Relaxed structures: P63/mmc Pt2B(0001) on R-3c Al2O3(01-12)

10 cells of Pt2B(0001) on 3 of Al2O3(01-12), with [1-100] along [01-1-1]; the film is strained by +1.0% and −2.5% in the plane and +1.0% along its normal. The learned potential PET-MAD placed the film on the substrate, for up to three pairs of terminations. DFT then relaxed up to 6 Å on each side of the interface, with the rest of the substrate held and the rest of the film rigid, and the same atoms of each slab alone.

The interface (60 Al, 30 B, 90 O and 60 Pt atoms), relaxed in r2SCAN+rVV10:
240
Lattice="0 5.1145 0 -14.2472 0 0 0 0 44.8" pbc="T T F"
O -11.106 1.017 6.736
O -6.357 1.017 6.736
O -1.608 1.017 6.736
O -10.264 3.575 6.737
O -5.515 3.575 6.737
O -0.766 3.575 6.737
Al -9.633 0.123 7.144
Al -4.884 0.123 7.144
Al -0.135 0.123 7.144
Al -11.737 2.68 7.144
Al -6.988 2.68 7.144
Al -2.239 2.68 7.144
O -13.317 1.597 7.65
O -8.568 1.597 7.65
O -3.819 1.597 7.65
O -12.803 4.154 7.651
O -8.053 4.154 7.651
O -3.304 4.154 7.651
Al -11.89 0.474 8.425
Al -7.141 0.474 8.425
Al -2.392 0.474 8.425
Al -14.229 3.032 8.426
Al -9.48 3.032 8.426
Al -4.731 3.032 8.426
O -11.137 2.291 8.875
O -6.388 2.291 8.875
O -1.639 2.291 8.875
O -10.233 4.849 8.876
O -5.484 4.849 8.876
O -0.735 4.849 8.876
O -12.609 0.562 10.151
O -7.86 0.562 10.151
O -3.111 0.562 10.151
O -13.511 3.118 10.152
O -8.762 3.118 10.152
O -4.013 3.118 10.152
Al -11.872 2.348 10.537
Al -7.122 2.348 10.537
Al -2.373 2.348 10.537
Al -9.499 4.905 10.539
Al -4.75 4.905 10.539
Al -0.001 4.905 10.539
O -10.418 1.233 11.245
O -5.669 1.233 11.245
O -0.92 1.233 11.245
O -10.953 3.791 11.245
O -6.203 3.791 11.245
O -1.454 3.791 11.245
Al -11.873 0.119 11.953
Al -7.124 0.119 11.953
Al -2.374 0.119 11.953
Al -9.498 2.676 11.953
Al -4.749 2.676 11.953
Al 0 2.676 11.953
O -12.6 1.909 12.309
O -7.851 1.909 12.309
O -3.102 1.909 12.309
O -13.52 4.466 12.309
O -8.771 4.466 12.309
O -4.022 4.466 12.309
O -11.145 0.206 13.654
O -6.396 0.206 13.654
O -1.647 0.206 13.654
O -10.225 2.763 13.654
O -5.476 2.763 13.654
O -0.727 2.763 13.654
Al -11.873 1.996 14.009
Al -7.124 1.996 14.009
Al -2.374 1.996 14.009
Al -9.498 4.553 14.009
Al -4.749 4.553 14.009
Al 0 4.553 14.009
O -13.327 0.881 14.717
O -8.578 0.881 14.717
O -3.829 0.881 14.717
O -12.793 3.438 14.717
O -8.044 3.438 14.717
O -3.295 3.438 14.717
Al -9.498 2.323 15.425
Al -4.749 2.323 15.425
Al 0 2.323 15.425
Al -11.873 4.881 15.425
Al -7.124 4.881 15.425
Al -2.374 4.881 15.425
O -11.145 1.556 15.78
O -6.396 1.556 15.78
O -1.647 1.556 15.78
O -10.225 4.114 15.78
O -5.476 4.114 15.78
O -0.727 4.114 15.78
O -13.52 2.411 17.126
O -8.771 2.411 17.126
O -4.022 2.411 17.126
O -12.6 4.968 17.126
O -7.851 4.968 17.126
O -3.102 4.968 17.126
Al -11.873 1.643 17.481
Al -7.124 1.643 17.481
Al -2.374 1.643 17.481
Al -9.498 4.201 17.481
Al -4.749 4.201 17.481
Al 0 4.201 17.481
O -10.418 0.529 18.171
O -5.665 0.529 18.189
O -0.923 0.528 18.192
O -10.954 3.087 18.171
O -6.2 3.085 18.189
O -1.459 3.086 18.192
Al -9.495 1.966 18.876
Al -4.747 1.971 18.913
Al -0.007 1.972 18.905
Al -11.88 4.523 18.881
Al -7.119 4.527 18.897
Al -2.374 4.529 18.918
O -12.608 1.204 19.256
O -7.846 1.205 19.255
O -3.106 1.2 19.282
O -13.526 3.761 19.262
O -8.766 3.762 19.252
O -4.017 3.757 19.28
O -10.227 2.04 20.542
O -11.152 4.596 20.549
O -0.73 2.047 20.603
O -5.466 2.05 20.613
O -6.393 4.602 20.589
O -1.658 4.607 20.621
Al -9.515 3.846 20.943
Al -11.866 1.284 20.953
Al -7.116 1.296 20.959
Al -2.382 1.282 21
Al -4.744 3.837 20.994
Al -0.003 3.851 20.973
O -13.31 0.158 21.701
O -8.587 0.168 21.675
O -12.786 2.725 21.694
O -8.06 2.715 21.683
O -3.82 0.153 21.756
O -3.314 2.71 21.758
Al -9.558 1.643 22.303
Al -11.805 4.196 22.338
Al -7.15 4.201 22.341
Al -14.225 1.639 22.372
Al -4.786 1.614 22.455
Al -2.353 4.174 22.458
O -11.109 0.783 22.653
O -6.424 0.795 22.689
O -1.566 0.799 22.734
O -10.236 3.341 22.652
O -5.579 3.351 22.726
O -0.715 3.357 22.707
Pt -7.111 1.149 24.801
Pt -13.017 1.213 24.839
Pt -0.152 3.7 24.827
Pt -8.5 3.766 24.795
Pt -1.585 1.109 24.865
Pt -9.951 1.192 24.908
Pt -5.662 3.66 24.853
Pt -11.578 3.76 24.938
Pt -4.33 1.17 24.992
Pt -2.914 3.73 24.986
B -11.47 2.022 26.231
B -8.574 2.011 26.187
B -7.227 4.548 26.215
B -12.93 4.594 26.226
B -10.035 4.574 26.22
B -0.043 2.001 26.26
B -5.769 1.968 26.353
B -2.927 2.034 26.377
B -1.515 4.541 26.365
B -4.349 4.587 26.376
Pt -7.269 1.07 27.621
Pt -1.429 1.123 27.611
Pt -8.688 3.613 27.637
Pt -5.859 3.663 27.598
Pt -0.005 3.659 27.622
Pt -12.821 1.09 27.662
Pt -10.078 1.057 27.686
Pt -4.355 1.125 27.748
Pt -11.425 3.628 27.7
Pt -2.935 3.687 27.747
Pt -11.457 2.074 30.061
Pt -8.608 2.074 30.061
Pt -5.759 2.074 30.061
Pt -2.909 2.074 30.061
Pt -0.06 2.074 30.061
Pt -12.882 4.631 30.061
Pt -10.033 4.631 30.061
Pt -7.183 4.631 30.061
Pt -4.334 4.631 30.061
Pt -1.484 4.631 30.061
B -12.882 1.19 31.461
B -10.033 1.19 31.461
B -7.184 1.19 31.461
B -4.334 1.19 31.461
B -1.485 1.19 31.461
B -11.458 3.747 31.461
B -8.608 3.747 31.461
B -5.759 3.747 31.461
B -2.909 3.747 31.461
B -0.06 3.747 31.461
Pt -11.458 2.074 32.861
Pt -8.608 2.074 32.861
Pt -5.759 2.074 32.861
Pt -2.909 2.074 32.861
Pt -0.06 2.074 32.861
Pt -12.882 4.631 32.861
Pt -10.033 4.631 32.861
Pt -7.184 4.631 32.861
Pt -4.334 4.631 32.861
Pt -1.485 4.631 32.861
Pt -12.879 1.169 35.25
Pt -10.03 1.169 35.25
Pt -7.18 1.169 35.25
Pt -4.331 1.169 35.25
Pt -1.481 1.169 35.25
Pt -11.454 3.726 35.25
Pt -8.605 3.726 35.25
Pt -5.756 3.726 35.25
Pt -2.906 3.726 35.25
Pt -0.057 3.726 35.25
B -11.452 2.052 36.712
B -8.603 2.052 36.712
B -5.754 2.052 36.712
B -2.904 2.052 36.712
B -0.055 2.052 36.712
B -12.877 4.609 36.712
B -10.028 4.609 36.712
B -7.178 4.609 36.712
B -4.329 4.609 36.712
B -1.479 4.609 36.712
Pt -12.878 1.171 38.072
Pt -10.029 1.171 38.072
Pt -7.18 1.171 38.072
Pt -4.33 1.171 38.072
Pt -1.481 1.171 38.072
Pt -11.454 3.729 38.072
Pt -8.604 3.729 38.072
Pt -5.755 3.729 38.072
Pt -2.905 3.729 38.072
Pt -0.056 3.729 38.072

The strained slab of P63/mmc Pt2B(0001) alone (30 B and 60 Pt atoms), relaxed in r2SCAN+rVV10:
90
Lattice="0 5.1145 0 -14.2472 0 0 0 0 26.88" pbc="T T F"
Pt -12.902 1.135 6.821
Pt -10.053 1.137 6.82
Pt -7.204 1.132 6.821
Pt -4.354 1.129 6.821
Pt -1.504 1.13 6.821
Pt -11.477 3.695 6.82
Pt -8.629 3.692 6.821
Pt -5.779 3.687 6.821
Pt -2.929 3.686 6.821
Pt -0.079 3.689 6.821
B -11.479 2.029 8.193
B -8.629 2.028 8.195
B -5.779 2.026 8.195
B -2.931 2.024 8.195
B -0.082 2.026 8.195
B -12.905 4.585 8.195
B -10.054 4.587 8.194
B -7.204 4.584 8.195
B -4.355 4.582 8.194
B -1.506 4.582 8.194
Pt -12.906 1.143 9.652
Pt -10.057 1.144 9.653
Pt -7.208 1.145 9.653
Pt -4.358 1.144 9.653
Pt -1.509 1.143 9.653
Pt -11.482 3.7 9.652
Pt -8.632 3.703 9.653
Pt -5.783 3.702 9.653
Pt -2.934 3.701 9.653
Pt -0.084 3.7 9.653
Pt -11.473 2.05 12.042
Pt -8.624 2.05 12.042
Pt -5.774 2.05 12.042
Pt -2.925 2.05 12.042
Pt -0.076 2.05 12.042
Pt -12.898 4.607 12.042
Pt -10.049 4.607 12.042
Pt -7.199 4.607 12.042
Pt -4.35 4.607 12.042
Pt -1.5 4.607 12.042
B -12.898 1.166 13.442
B -10.049 1.166 13.442
B -7.2 1.166 13.442
B -4.35 1.166 13.442
B -1.501 1.166 13.442
B -11.474 3.723 13.442
B -8.624 3.723 13.442
B -5.775 3.723 13.442
B -2.925 3.723 13.442
B -0.076 3.723 13.442
Pt -11.474 2.051 14.842
Pt -8.624 2.051 14.842
Pt -5.775 2.051 14.842
Pt -2.925 2.051 14.842
Pt -0.076 2.051 14.842
Pt -12.898 4.608 14.842
Pt -10.049 4.608 14.842
Pt -7.199 4.608 14.842
Pt -4.35 4.608 14.842
Pt -1.501 4.608 14.842
Pt -12.895 1.146 17.231
Pt -10.046 1.146 17.231
Pt -7.196 1.146 17.231
Pt -4.347 1.146 17.231
Pt -1.497 1.146 17.231
Pt -11.47 3.703 17.231
Pt -8.621 3.703 17.231
Pt -5.771 3.703 17.231
Pt -2.922 3.703 17.231
Pt -0.073 3.703 17.231
B -11.468 2.029 18.693
B -8.619 2.029 18.693
B -5.769 2.029 18.693
B -2.92 2.029 18.693
B -0.071 2.029 18.693
B -12.893 4.586 18.693
B -10.044 4.586 18.693
B -7.194 4.586 18.693
B -4.345 4.586 18.693
B -1.495 4.586 18.693
Pt -12.894 1.148 20.053
Pt -10.045 1.148 20.053
Pt -7.196 1.148 20.053
Pt -4.346 1.148 20.053
Pt -1.497 1.148 20.053
Pt -11.47 3.705 20.053
Pt -8.62 3.705 20.053
Pt -5.771 3.705 20.053
Pt -2.921 3.705 20.053
Pt -0.072 3.705 20.053
